Relaxed surfaces of Ta2CN (P63/mmc)

Miller indices refer to the conventional cell with roughly a = 3.0 Å, c = 11.1 Å. A slab's termination, or an adsorbate's site, needn't be the most stable one. Unless it was free, the lattice is the bulk crystal's, which may come from another functional.

A (10-10) slab (8 C, 8 N and 16 Ta atoms), relaxed in r2SCAN:
32
Lattice="3.0079 0 0 0 11.1502 0 0 0 24.4513" pbc="T T F"
Ta 0 6.889 7.626
Ta 0 9.836 7.626
C 1.504 0.023 8.183
C 1.504 5.552 8.183
N 1.504 8.363 8.415
N 1.504 2.788 8.613
Ta 0 1.352 9.123
Ta 0 4.223 9.123
Ta 1.504 6.916 10.07
Ta 1.504 9.81 10.07
C 0 0.011 10.906
C 0 5.564 10.906
N 0 2.788 10.968
N 0 8.363 10.958
Ta 1.504 1.323 11.778
Ta 1.504 4.252 11.778
Ta 0 6.898 12.674
Ta 0 9.827 12.674
N 1.504 2.788 13.493
C 1.504 5.586 13.545
N 1.504 8.363 13.483
C 1.504 11.139 13.545
Ta 0 1.341 14.381
Ta 0 4.235 14.381
Ta 1.504 6.927 15.328
Ta 1.504 9.798 15.328
N 0 8.363 15.839
N 0 2.788 16.036
C 0 5.598 16.268
C 0 11.127 16.268
Ta 1.504 1.314 16.825
Ta 1.504 4.261 16.825

A (10-11) slab (10 C, 10 N and 20 Ta atoms), relaxed in r2SCAN with the first 16 atoms held:
40
Lattice="3.0079 0 0 1.5039 11.4504 0 0 0 28.0058" pbc="T T F"
N 1.504 0.937 11.769
Ta 3.008 5.144 11.86
Ta 1.504 10.771 12.283
C 1.504 3.651 12.403
Ta 3.008 7.982 12.523
Ta 3.008 2.158 12.946
N 1.504 6.366 13.037
C 1.504 9.08 13.671
N 3.008 0.344 14.306
Ta 1.504 4.552 14.397
Ta 3.008 10.178 14.82
C 3.008 3.058 14.94
Ta 1.504 7.389 15.06
Ta 1.504 1.565 15.483
N 3.008 5.773 15.574
C 3.008 8.487 16.208
Ta 3.008 8.876 7.718
N 1.504 7.456 8.164
C 1.504 10.205 8.465
Ta 1.504 5.727 9.413
N 3.008 1.44 9.494
Ta 3.008 11.359 9.647
C 3.008 4.272 9.709
Ta 1.504 8.561 10.057
Ta 1.504 2.739 10.328
N 3.008 6.93 10.587
C 3.008 9.704 11.133
N 3.008 11.214 16.816
Ta 3.008 4.008 16.888
Ta 1.504 9.61 17.336
C 1.504 2.461 17.455
Ta 3.008 6.778 17.697
Ta 3.008 0.968 18.021
N 1.504 5.14 18.027
C 1.504 7.858 18.869
Ta 1.504 3.316 19.314
N 1.504 10.662 19.321
Ta 3.008 9.045 19.719
C 3.008 2.022 20.138
Ta 1.504 0.529 20.41

A (10-12) slab (10 C, 10 N and 20 Ta atoms), relaxed in r2SCAN:
40
Lattice="3.0079 0 0 0 12.3073 0 0 0 27.04" pbc="T T F"
Ta 0 7.81 7.653
N 1.504 6.318 7.797
C 0 2.82 8.643
C 1.504 8.967 8.64
Ta 1.504 4.372 8.666
Ta 1.504 1.36 9.164
Ta 1.504 7.01 9.888
Ta 0 9.86 9.976
N 1.504 11.551 10.027
N 0 5.32 10.07
Ta 0 3.331 10.943
C 0 7.936 11.144
C 1.504 1.747 11.169
Ta 0 0.11 11.389
Ta 0 5.944 12.214
N 0 10.424 12.331
N 1.504 4.263 12.377
Ta 1.504 8.767 12.459
Ta 1.504 2.21 13.289
C 0 0.64 13.52
C 1.504 6.794 13.52
Ta 1.504 11.377 13.751
Ta 1.504 4.821 14.581
N 0 3.163 14.709
N 1.504 9.325 14.663
Ta 0 7.644 14.826
Ta 0 1.17 15.651
C 0 5.651 15.896
C 1.504 11.841 15.871
Ta 0 10.256 16.097
N 1.504 2.037 17.013
N 0 8.268 16.97
Ta 0 3.728 17.064
Ta 1.504 6.578 17.152
Ta 1.504 12.227 17.876
C 1.504 4.62 18.4
Ta 1.504 9.216 18.374
C 0 10.767 18.397
N 1.504 7.269 19.243
Ta 0 5.778 19.387

A (20-21) slab (16 C, 16 N and 32 Ta atoms), relaxed in r2SCAN with the first 29 atoms held:
64
Lattice="3.0079 0 0 1.5039 22.4519 0 0 0 26.3273" pbc="T T F"
Ta 1.504 0.617 11.115
N 3.008 7.702 11.069
Ta 1.504 17.43 11.331
C 3.008 10.47 11.392
Ta 1.504 3.511 11.453
N 3.008 13.239 11.716
Ta 1.504 20.324 11.669
C 3.008 16.008 12.039
Ta 1.504 11.691 12.409
N 3.008 18.777 12.362
Ta 3.008 6.053 12.625
Ta 1.504 14.585 12.747
C 3.008 21.545 12.686
N 1.504 1.862 13.009
Ta 3.008 8.947 12.963
C 1.504 4.631 13.333
Ta 3.008 0.314 13.703
N 1.504 7.399 13.656
Ta 3.008 17.128 13.918
Ta 3.008 3.208 14.041
C 1.504 10.168 13.98
N 1.504 12.937 14.303
Ta 3.008 20.022 14.256
C 1.504 15.706 14.626
N 1.504 18.474 14.95
Ta 3.008 11.389 14.996
Ta 1.504 5.751 15.212
Ta 3.008 14.283 15.334
C 1.504 21.243 15.273
Ta 3.008 6.54 7.593
C 1.504 5.085 8.027
Ta 3.008 9.532 7.953
N 1.504 7.972 8.524
C 1.504 10.793 8.673
Ta 3.008 17.695 8.906
Ta 3.008 3.893 8.99
C 1.504 16.302 9.312
Ta 3.008 20.648 9.258
N 1.504 13.501 9.41
Ta 3.008 12.013 9.763
N 1.504 19.077 9.85
Ta 1.504 6.375 10.013
C 1.504 21.904 10.009
Ta 3.008 14.867 10.097
Ta 1.504 9.235 10.381
N 3.008 2.231 10.528
C 3.008 4.963 10.748
N 3.008 1.585 15.507
Ta 1.504 8.604 15.604
N 3.008 7.116 15.93
C 3.008 4.313 16.042
Ta 1.504 0.036 16.226
Ta 1.504 2.913 16.528
Ta 1.504 16.892 16.571
C 3.008 9.82 16.704
N 3.008 12.651 16.815
Ta 1.504 19.77 16.944
N 3.008 18.27 17.267
Ta 1.504 11.087 17.415
C 3.008 15.444 17.353
Ta 1.504 14.049 17.755
N 1.504 1.352 17.977
C 3.008 21.045 17.991
Ta 1.504 22.449 18.584

A (20-23) slab (18 C, 18 N and 36 Ta atoms), relaxed in r2SCAN with the first 29 atoms held:
72
Lattice="3.0079 0 0 1.5039 23.63 0 0 0 27.2524" pbc="T T F"
Ta 3.008 4.22 11.403
N 1.504 17.553 11.475
C 1.504 2.677 11.782
N 3.008 11.43 12.09
Ta 3.008 1.134 12.162
Ta 3.008 6.97 12.367
Ta 1.504 9.768 12.427
C 1.504 20.184 12.397
Ta 1.504 15.604 12.632
N 1.504 5.308 12.704
C 3.008 14.061 13.012
N 1.504 22.815 13.319
Ta 1.504 12.518 13.391
C 1.504 7.938 13.626
Ta 1.504 18.354 13.596
Ta 3.008 21.153 13.657
Ta 1.504 3.358 13.861
N 3.008 16.692 13.933
C 3.008 1.815 14.241
N 1.504 10.569 14.548
Ta 1.504 0.272 14.62
Ta 1.504 6.108 14.825
Ta 3.008 8.907 14.886
C 3.008 19.323 14.855
Ta 3.008 14.743 15.091
N 3.008 4.446 15.163
C 1.504 13.2 15.47
Ta 3.008 11.657 15.849
N 3.008 21.953 15.777
Ta 3.008 8.376 7.691
N 1.504 6.909 7.972
C 1.504 9.612 8.574
Ta 1.504 19.79 8.897
Ta 1.504 5.044 9.028
C 3.008 3.494 9.158
N 3.008 18.327 9.17
Ta 1.504 2.093 9.811
C 3.008 21.032 9.799
Ta 3.008 10.637 9.877
N 1.504 12.178 9.883
Ta 1.504 7.798 9.979
Ta 3.008 16.459 10.237
N 3.008 6.118 10.32
C 1.504 14.972 10.403
N 1.504 0.091 10.921
Ta 3.008 13.384 10.854
Ta 1.504 22.031 11.059
C 3.008 8.826 11.169
Ta 3.008 19.201 11.183
C 3.008 7.041 16.098
Ta 3.008 17.444 16.149
Ta 1.504 20.314 16.103
Ta 3.008 2.573 16.288
N 1.504 15.773 16.319
C 1.504 0.96 16.68
N 3.008 9.76 16.933
Ta 1.504 23.035 17.085
Ta 1.504 8.085 17.277
Ta 3.008 5.26 17.441
Ta 1.504 13.785 17.441
C 1.504 18.397 17.43
N 1.504 3.577 17.56
C 3.008 12.383 18.091
Ta 1.504 10.833 18.227
N 1.504 21.142 18.194
Ta 3.008 19.486 18.405
Ta 1.504 1.603 18.618
C 1.504 6.264 18.694
C 3.008 0.226 19.302
N 1.504 8.979 19.287
Ta 3.008 22.342 19.41
Ta 3.008 7.51 19.573
